Relaxed structures: C2/c Y2SiO5(11-1) on Fddd RuAl2(001)

1 cell of Y2SiO5(11-1) on 4 of RuAl2(001), with [1-10] along [010]; the film is strained by +0.4% and −1.7% in the plane and +0.4% along its normal. The learned potential PET-MAD placed the film on the substrate, for up to three pairs of terminations. DFT then relaxed up to 6 Å on each side of the interface, with the rest of the substrate held and the rest of the film rigid, and the same atoms of each slab alone.

The interface (88 Al, 80 O, 44 Ru, 16 Si and 32 Y atoms), relaxed in r2SCAN+rVV10:
260
Lattice="6.8574 4.0471 0 -4.777 8.0941 0 0 0 60.48" pbc="T T F"
Al -1.258 3.387 7.255
Al 3.365 3.387 7.255
Al 1.097 4.701 7.258
Al 5.72 4.701 7.258
Al -3.647 7.434 7.255
Al 0.976 7.434 7.255
Al -1.291 8.748 7.258
Al 3.332 8.748 7.258
Ru 1.117 2.02 7.457
Ru -1.272 6.067 7.457
Ru 3.351 6.067 7.457
Ru 0.963 10.114 7.457
Al -0.036 2.719 9.523
Al 4.587 2.719 9.523
Al -0.129 5.369 9.524
Al 4.494 5.369 9.524
Al -2.425 6.767 9.523
Al 2.198 6.767 9.523
Al -2.517 9.416 9.524
Al 2.105 9.416 9.524
Ru 2.232 4.043 9.601
Ru -0.156 8.09 9.601
Ru 4.466 8.09 9.601
Ru 2.078 12.137 9.601
Al -0.057 1.334 11.729
Al 2.29 2.709 11.729
Al -2.446 5.381 11.729
Al 2.177 5.381 11.729
Al -0.098 6.756 11.729
Al 4.525 6.756 11.729
Al -0.211 9.428 11.729
Al 2.136 10.803 11.729
Ru -0.078 4.045 11.759
Ru 4.545 4.045 11.759
Ru -2.467 8.092 11.759
Ru 2.156 8.092 11.759
Al 1.172 0.692 13.92
Ru -1.194 2.024 13.92
Ru 3.429 2.023 13.92
Al 1.063 3.356 13.92
Al 5.686 3.356 13.92
Al -1.217 4.739 13.92
Al 3.406 4.739 13.92
Ru -3.583 6.071 13.92
Ru 1.04 6.071 13.92
Al -1.326 7.403 13.92
Al 3.297 7.403 13.92
Al 1.018 8.786 13.92
Ru 1.117 2.023 16.113
Al -1.249 3.356 16.113
Al 3.374 3.356 16.113
Al 1.095 4.739 16.113
Al 5.718 4.739 16.113
Ru -1.271 6.071 16.113
Ru 3.352 6.071 16.113
Al -3.637 7.403 16.113
Al 0.986 7.403 16.113
Al -1.294 8.786 16.113
Al 3.329 8.786 16.113
Ru 0.963 10.118 16.113
Ru 0 0 18.306
Al 2.257 1.332 18.306
Al -0.023 2.715 18.306
Al 4.6 2.715 18.306
Ru -2.389 4.047 18.306
Ru 2.234 4.047 18.306
Al -0.132 5.379 18.306
Al 4.492 5.379 18.306
Al -2.411 6.762 18.306
Al 2.212 6.762 18.306
Ru -0.154 8.094 18.306
Al 2.103 9.426 18.306
Al -0.054 1.332 20.499
Al 2.289 2.715 20.499
Ru -0.077 4.047 20.499
Ru 4.546 4.047 20.499
Al -2.443 5.379 20.499
Al 2.18 5.379 20.499
Al -0.1 6.762 20.499
Al 4.523 6.762 20.499
Ru -2.466 8.094 20.499
Ru 2.157 8.094 20.499
Al -0.209 9.426 20.499
Al 2.135 10.809 20.499
Al 1.172 0.692 22.692
Ru -1.194 2.024 22.692
Ru 3.429 2.023 22.692
Al 1.063 3.356 22.692
Al 5.686 3.356 22.692
Al -1.217 4.739 22.692
Al 3.406 4.739 22.692
Ru -3.583 6.071 22.692
Ru 1.04 6.071 22.692
Al -1.326 7.403 22.692
Al 3.297 7.403 22.692
Al 1.018 8.786 22.692
Ru 1.108 2.025 24.876
Al -1.258 3.357 24.877
Al 3.355 3.353 24.872
Al 5.665 4.749 24.93
Al 1.076 4.75 24.914
Ru -1.266 6.069 24.879
Ru 3.355 6.059 24.88
Al -3.665 7.414 24.884
Al 0.986 7.402 24.864
Al -1.282 8.776 24.864
Al 3.335 8.79 24.891
Ru 0.961 10.124 24.878
Al 2.258 1.334 27.008
Ru -2.371 4.058 27.035
Al 2.23 6.785 27.023
Ru -0.144 8.092 27.036
Al -0.007 2.731 27.079
Al 4.599 2.753 27.078
Ru 2.265 4.051 27.077
Ru 6.823 4.067 27.086
Al -2.412 6.739 27.058
Al 2.085 9.449 27.084
Al -0.135 5.431 27.199
Al 4.503 5.485 27.277
Ru -2.434 8.142 29.107
Al 2.263 2.671 29.242
Al 2.183 5.402 29.244
Ru 2.195 8.052 29.18
Al -0.07 9.351 29.244
Ru -0.115 3.95 29.252
Al -2.418 5.296 29.283
Al 2.224 10.806 29.34
Al -0.066 1.316 29.363
Ru 4.568 3.977 29.372
Al -0.143 6.735 29.653
Al 4.43 6.883 30.137
O 4.384 3.936 31.521
O -0.224 6.651 31.469
Y -1.83 8.233 31.834
O 4 6.578 31.949
O 1.922 5.064 32.136
Y 1.753 7.752 32.07
Si 3.512 5.045 32.332
O 0.813 0.507 32.426
O -0.006 9.135 32.69
Y -0.093 5.044 33.026
O 2.713 9.611 33.122
Y 0.965 11.112 33.064
O 0.059 2.881 33.61
O -1.814 6.884 33.638
Si 0.828 1.462 33.734
O 3.936 4.694 33.886
O 0.984 6.863 34.079
Si -2.908 5.779 34.151
O 2.332 1.68 34.332
O -1.963 4.47 34.307
O -0.176 0.612 34.724
Y -0.66 8.429 34.931
Y 5.092 6.368 35.009
O 0.257 10.413 35.142
O -3.412 6.239 35.624
Si 1.537 6.487 35.576
Y 3.153 3.456 35.708
O 1.414 4.871 35.74
O 3.017 7.046 35.833
O 0.391 7.148 36.528
Y 1.707 11.42 36.48
O 4.68 4.675 36.698
O -1.199 3.251 36.912
O -1.6 8.883 37.068
Y 3.889 8.687 37.157
O 0.561 0.869 37.77
O 2.13 3.06 37.79
Y 0.397 4.498 37.786
O 1.998 9.684 37.877
Si 2.041 1.454 38.019
O -1.452 5.673 38.378
Y 5.376 5.639 38.573
Y -0.458 7.628 38.632
O 1.336 6.221 38.937
O 3.726 7.48 39.091
O 5.572 3.448 39.278
Si 1.69 10.199 39.389
O -2.193 9.223 39.535
O -0.294 3.347 39.653
Si 2.682 6.424 39.798
O 3.578 5.081 39.908
O 0.645 9.142 40.094
O 3.035 10.399 40.25
Y 3.77 2.889 40.612
Y -2.03 4.945 40.555
O -1.032 6.9 40.809
Si 0.249 3.028 41.17
O 2.375 6.94 41.31
O 0.164 1.422 41.404
O 1.728 3.617 41.413
Y -2.883 8.076 41.403
Y 0.482 7.936 42.03
O -0.887 3.692 42.121
O -1.288 9.323 42.275
O 4.39 3.822 42.525
O -2.868 5.407 42.681
Y 2.62 5.212 42.77
Y 5.986 5.069 43.4
O -3.915 7.679 43.404
O 1.373 9.534 43.383
O 0.729 6.208 43.49
Si 2.853 10.119 43.632
O 4.137 6.244 43.991
Y -1.727 4.152 44.245
Y -0.67 10.258 44.186
O 0.068 2.745 44.551
O 2.458 4.005 44.704
O -0.474 8.067 44.891
Si 0.421 6.723 45.002
O 3.396 9.795 45.148
O 5.295 3.919 45.267
Si 1.413 2.948 45.411
O 2.31 1.605 45.522
O -0.623 5.666 45.707
O 1.767 6.923 45.863
Y 3.559 5.516 46.168
Y -2.275 7.508 46.225
O 4.557 7.472 46.422
Si 5.838 3.599 46.784
O 1.106 3.464 46.923
O -4.318 8.235 47.026
Y 2.706 8.647 47.016
O 0.976 10.087 47.017
Y -0.786 4.46 47.643
O 4.702 4.263 47.734
O -2.556 5.847 47.888
O -1.647 8.473 48.112
O 2.717 6.021 48.237
Y 1.345 1.705 48.374
O 0.089 6.069 48.989
O 1.659 8.278 49.03
Y -0.08 9.718 49.04
O -0.408 2.819 49.195
Si 1.559 6.669 49.174
O 2.81 2.81 49.624
Y 3.812 4.734 49.807
Y -1.972 6.763 49.904
O 5.552 3.362 50.349
O -3.629 8.572 50.287
O -1.892 4.542 50.433
Si -0.884 3.295 50.673
O 2.168 6.303 50.66
O -0.831 8.6 50.795
O 4.918 6.21 51.237
O 3.004 10.283 51.245
Si 2.174 11.679 51.169
Y 2.213 2.042 51.712
O 0.344 3.541 51.718
Y 3.141 8.131 51.782
O 3.064 4.056 52.155
O -0.793 6.463 52.229
Si -0.475 8.072 52.335
Y 1.279 5.597 52.506
O -0.136 0.315 52.568
O 1.123 8.065 52.598
Y 4.667 5.052 53.056
O -1.411 9.048 53.203
O 3.189 6.543 53.388

The strained slab of C2/c Y2SiO5(11-1) alone (80 O, 16 Si and 32 Y atoms), relaxed in r2SCAN+rVV10:
128
Lattice="6.8574 4.0471 0 -4.777 8.0941 0 0 0 35.84" pbc="T T F"
O -0.105 6.676 6.947
O 4.51 4.164 7.122
Y -1.58 8.171 7.275
O 1.965 5.137 7.723
O 1.13 0.718 7.763
Y 1.812 7.607 7.816
Si 3.564 5.135 7.987
O 3.879 6.744 8.093
O 0.032 9.158 8.168
Y -0.052 5.074 8.541
O 2.754 9.657 8.607
Y 0.884 11.167 8.617
O 0.091 2.92 9.069
O -1.818 6.989 9.084
Si 0.916 1.52 9.154
O 3.924 4.604 9.525
Si -2.878 5.861 9.652
O 0.925 6.91 9.664
O -1.871 4.613 9.896
O -0.138 0.592 10.049
O 2.324 1.744 9.956
Y 5.064 6.436 10.427
Y -0.722 8.467 10.519
O 0.281 10.393 10.698
O -3.365 6.339 11.126
Si 1.534 6.535 11.149
Y 3.173 3.485 11.285
O 1.436 4.925 11.294
O 3.008 7.129 11.332
Y 1.741 11.495 11.957
O 0.381 7.191 12.087
O 4.735 4.729 12.203
O -1.208 3.305 12.434
O -1.609 8.938 12.59
Y 3.88 8.742 12.679
O 0.552 0.924 13.293
O 2.121 3.115 13.313
Y 0.388 4.553 13.309
O 1.989 9.739 13.399
Si 2.032 1.508 13.541
O -1.461 5.728 13.9
Y 5.367 5.694 14.095
Y -0.467 7.682 14.154
O 1.327 6.276 14.46
O 3.717 7.535 14.614
O 5.563 3.503 14.8
Si 1.681 10.253 14.911
O -2.202 9.278 15.057
O -0.303 3.402 15.176
Si 2.672 6.478 15.32
O 3.569 5.136 15.431
O 0.636 9.196 15.616
O 3.026 10.453 15.772
Y 3.761 2.944 16.135
Y -2.039 5 16.078
O -1.041 6.955 16.332
Si 0.24 3.083 16.693
O 2.366 6.995 16.832
O 0.155 1.477 16.926
O 1.719 3.671 16.936
Y -2.892 8.131 16.925
O -0.896 3.747 17.644
Y 0.473 7.99 17.552
O -1.297 9.377 17.797
O 4.381 3.877 18.048
O -2.877 5.462 18.203
Y 2.611 5.266 18.293
Y 5.977 5.124 18.922
O -3.924 7.733 18.926
O 1.364 9.589 18.906
O 0.72 6.263 19.012
Si 2.844 10.174 19.154
O 4.128 6.299 19.514
Y -0.679 10.313 19.708
Y -1.736 4.207 19.767
O 0.059 2.8 20.073
O 2.449 4.059 20.227
O -0.483 8.121 20.413
Si 0.412 6.778 20.525
O 3.387 9.85 20.67
O 5.286 3.973 20.789
Si 1.404 3.002 20.933
O 2.301 1.66 21.044
O -0.632 5.721 21.229
O 1.758 6.977 21.385
Y 3.55 5.571 21.691
Y -2.284 7.563 21.748
O 4.548 7.526 21.945
Si 5.829 3.654 22.306
O 1.097 3.519 22.445
O -4.327 8.29 22.549
Y 2.697 8.702 22.538
O 0.967 10.142 22.539
Y -0.795 4.514 23.166
O 4.693 4.318 23.257
O -2.565 5.902 23.41
O -1.656 8.528 23.634
O 2.708 6.075 23.76
Y 1.336 1.76 23.897
O 0.08 6.124 24.512
O 1.65 8.333 24.552
Y -0.089 9.773 24.562
O -0.417 2.874 24.717
Si 1.55 6.724 24.697
O 2.801 2.865 25.146
Y 3.803 4.789 25.329
Y -1.98 6.818 25.426
O -3.638 8.627 25.81
O 5.543 3.417 25.872
O -1.901 4.596 25.956
Si -0.893 3.35 26.195
O 2.159 6.357 26.182
O -0.84 8.654 26.318
Si 2.165 11.734 26.692
O 4.909 6.265 26.76
O 2.995 10.338 26.768
Y 2.204 2.096 27.235
O 0.335 3.596 27.241
Y 3.132 8.186 27.304
O 3.055 4.111 27.678
O -0.802 6.518 27.752
Si -0.484 8.126 27.858
Y 1.27 5.652 28.028
O -0.145 0.369 28.091
O 1.114 8.12 28.12
Y 4.658 5.107 28.578
O -1.42 9.102 28.725
O 3.18 6.598 28.91
